Relaxed surfaces of CsCa3Nb4O13 (Pmc21)

Miller indices refer to the conventional cell with roughly a = 19.1 Å, b = 5.5 Å, c = 5.6 Å. A slab's termination, or an adsorbate's site, needn't be the most stable one. Unless it was free, the lattice is the bulk crystal's, which may come from another functional.

A (111) slab (18 Ca, 6 Cs, 24 Nb and 78 O atoms), relaxed in r2SCAN with the first 52 atoms held:
126
Lattice="7.7872 0 0 3.8723 19.7202 0 0 0 28.819" pbc="T T F"
O 4.428 19.44 12.184
O 8.711 8.924 12.271
Nb 4.965 10.672 12.47
Nb 8.829 10.666 12.499
O 3.001 10.977 12.518
O 6.895 11.3 12.635
Ca 6.899 1.743 12.731
Ca 3.072 1.756 12.665
O 9.097 13.124 12.661
O 6.815 14.726 12.779
O 1.091 3.025 12.928
O 4.933 3.359 12.995
O 4.64 13.012 13.216
O 5.11 16.936 13.213
Nb 4.892 14.864 13.266
Nb 8.782 14.863 13.269
Cs 3.047 6.978 13.696
O 10.703 15.272 13.661
O 6.815 19.141 13.668
Cs 6.878 6.966 13.758
O 8.322 16.801 13.885
Nb 4.892 18.825 14.064
Nb 8.782 18.825 14.067
O 5.225 0.944 14.179
O 10.703 18.297 14.27
O 4.933 10.587 14.451
O 8.879 10.92 14.518
O 0.768 0.832 14.735
Ca 3.072 12.193 14.767
Ca 6.899 12.18 14.833
O 3.023 2.636 14.862
O 6.916 2.979 14.879
Nb 1.093 3.279 14.952
Nb 4.957 3.273 14.981
O 8.342 14.256 15.112
O 1.213 5.021 15.182
O 5.205 14.953 15.242
O 4.839 4.968 15.446
Ca 10.939 16.433 15.711
O 9.001 8.208 15.824
Ca 6.988 16.421 15.769
O 5.205 17.978 15.851
O 8.342 18.671 16.001
O 4.839 8.155 16.088
Nb 4.957 9.897 16.315
Nb 8.88 9.903 16.287
O 6.916 10.208 16.335
Ca 3.027 0.974 16.548
Ca 6.987 0.987 16.482
O 3.023 10.531 16.452
O 5.225 12.355 16.478
O 2.943 13.957 16.596
O 8.795 9.868 8.208
O 5.024 10.027 8.284
O 4.838 13.94 8.637
Nb 8.839 11.543 8.739
O 2.984 11.938 8.721
O 6.945 12.115 8.654
Nb 4.983 11.723 8.75
O 10.747 16.052 9.247
O 8.94 13.858 9.456
Nb 4.878 15.555 9.532
O 8.447 17.709 9.451
Nb 8.877 15.742 9.585
Cs 6.926 7.866 9.702
Cs 3.039 8.043 9.718
O 6.817 15.526 9.845
O 10.743 19.304 9.902
O 0.973 1.749 10.09
O 5.045 17.565 10.137
Nb 8.86 19.456 10.305
Nb 4.883 19.582 10.34
O 1.094 5.327 10.531
O 8.794 11.349 10.625
O 6.817 19.552 10.65
O 5.043 1.593 10.703
O 4.934 5.498 10.732
O 5.003 11.735 10.683
Ca 7.053 13.138 10.914
O 3.036 3.346 10.989
Nb 1.071 3.613 10.983
Ca 2.949 12.946 10.957
O 6.897 3.441 11.094
Nb 4.963 3.759 11.104
O 4.409 14.952 11.272
O 9.067 15.808 11.468
Ca 6.942 17.255 11.712
Ca 10.962 17.232 11.78
O 5.076 8.974 11.961
O 9.082 18.727 12.039
O 4.989 2.288 16.752
O 1.074 2.582 16.807
O 8.475 12.291 16.922
O 9.007 16.184 17.003
Nb 8.872 14.098 17.087
Nb 4.951 14.085 17.181
O 6.83 14.515 17.547
O 10.734 18.483 17.514
Cs 6.928 6.146 17.59
O 4.404 16.04 17.647
Cs 3.012 6.012 17.679
Nb 8.871 18.077 17.886
O 1.437 0.133 18.039
Nb 4.968 18.017 17.985
O 6.835 17.452 18.126
O 8.881 10.068 18.219
O 4.965 10.262 18.239
Ca 6.945 11.296 18.333
O 4.515 0.065 18.419
Ca 3.063 11.494 18.437
O 6.932 1.897 18.563
O 3.025 2.333 18.704
Nb 5.019 2.534 18.822
Nb 1.045 2.6 18.829
O 4.406 13.581 18.91
O 9.148 14.228 18.996
O 5.171 4.273 19.052
O 0.889 4.31 19.202
Ca 7.448 15.692 19.407
Ca 3.145 15.676 19.458
O 9.157 17.206 19.584
O 4.412 17.793 19.768
Ca 6.98 0.223 20.068
Ca 3.021 0.513 20.102
O 1.034 1.492 20.415
O 5.045 1.566 20.469

A (111) slab (18 Ca, 6 Cs, 24 Nb and 78 O atoms), relaxed in r2SCAN with the first 47 atoms held:
126
Lattice="7.7872 0 0 3.8723 19.7202 0 0 0 27.9701" pbc="T T F"
Ca 6.982 18.739 12.007
O 5.163 0.564 12.146
O 5.043 10.514 12.119
Ca 10.817 18.727 12.064
O 0.513 1.257 12.297
O 8.668 10.461 12.384
Nb 4.922 12.209 12.582
Nb 8.787 12.204 12.611
O 2.958 12.514 12.63
O 6.852 12.837 12.748
Ca 3.029 3.293 12.778
Ca 6.856 3.28 12.843
O 9.055 14.661 12.773
O 6.773 16.264 12.892
O 1.049 4.563 13.04
O 4.891 4.896 13.108
O 4.598 14.55 13.328
O 5.067 18.473 13.325
Nb 4.849 16.402 13.378
Nb 8.739 16.401 13.382
O 2.901 0.958 13.781
Cs 3.005 8.516 13.808
O 10.66 16.809 13.773
Cs 6.835 8.503 13.871
O 8.279 18.338 13.997
Nb 0.977 0.643 14.176
Nb 4.867 0.642 14.18
O 5.182 2.481 14.292
O 6.788 0.114 14.382
O 4.891 12.125 14.563
O 8.836 12.458 14.631
O 0.725 2.37 14.847
Ca 3.029 13.73 14.88
Ca 6.856 13.717 14.946
O 2.98 4.173 14.975
O 6.873 4.517 14.991
Nb 1.05 4.816 15.065
Nb 4.914 4.811 15.094
O 8.3 15.794 15.224
O 8.958 6.558 15.294
O 5.163 16.491 15.354
O 4.796 6.505 15.559
Ca 10.897 17.97 15.824
O 8.958 9.746 15.936
Ca 6.945 17.959 15.881
O 5.163 19.516 15.963
O 4.428 0.489 16.114
O 8.842 11.335 8.34
O 4.875 11.458 8.415
Ca 10.73 19.358 8.444
O 4.388 2.331 8.648
O 4.962 15.348 8.668
Nb 8.806 13.017 8.847
O 6.884 13.444 8.774
Nb 4.919 13.161 8.859
O 2.935 13.514 8.854
Ca 2.989 4.15 9.011
Ca 6.848 3.9 9.228
O 10.644 17.255 9.198
O 1.19 2.739 9.328
O 4.987 5.228 9.321
O 8.756 5.433 9.365
O 8.743 19.166 9.395
O 8.708 15.307 9.541
Nb 4.879 16.952 9.524
Nb 8.758 17.175 9.691
O 6.776 1.448 9.837
Cs 6.871 9.452 9.902
Cs 2.972 9.574 10.002
O 6.736 17.248 9.966
O 4.62 19.108 10.02
Nb 4.791 1.466 10.222
Nb 0.998 1.25 10.417
O 8.76 12.865 10.743
O 2.885 1.1 10.798
O 4.945 13.246 10.8
Ca 2.908 14.477 11.093
Ca 6.978 14.552 11.063
O 4.954 3.097 11.178
O 2.938 5.035 11.16
O 6.923 4.989 11.245
Nb 4.934 5.544 11.203
Nb 8.817 5.666 11.22
O 4.945 7.311 11.372
O 4.308 16.54 11.388
O 8.808 7.404 11.552
O 9.009 17.311 11.567
O 4.704 9.63 16.344
Nb 8.815 11.449 16.434
O 6.822 11.644 16.416
Nb 4.852 11.394 16.493
O 2.953 12.102 16.477
O 5.241 13.91 16.621
Ca 3.05 2.372 16.741
Ca 6.897 2.374 16.693
O 10.707 15.465 16.682
O 4.953 3.84 16.884
O 1.02 4.141 16.931
O 8.345 13.779 16.863
Nb 4.897 15.606 17.328
Nb 8.723 15.592 17.252
O 9.041 17.607 17.263
O 6.833 0.136 17.475
O 6.787 16.012 17.568
Cs 6.829 7.556 17.691
Cs 2.92 7.585 17.757
Nb 4.968 19.57 17.841
O 4.384 17.637 17.931
O 1.145 1.694 18.123
O 6.808 19.187 18.178
Nb 8.869 19.584 18.206
O 8.812 11.646 18.333
O 4.862 11.828 18.35
Ca 6.851 12.926 18.389
Ca 2.893 13.176 18.505
O 4.757 1.686 18.57
Nb 4.937 3.886 18.813
Nb 1.019 4.015 18.814
O 6.897 3.458 18.91
O 2.951 3.638 18.924
O 4.355 15.052 19.012
O 9.232 15.158 19.01
O 4.993 5.608 19.177
O 8.726 5.7 19.294
Ca 10.569 16.91 19.402
O 9.439 18.813 19.74
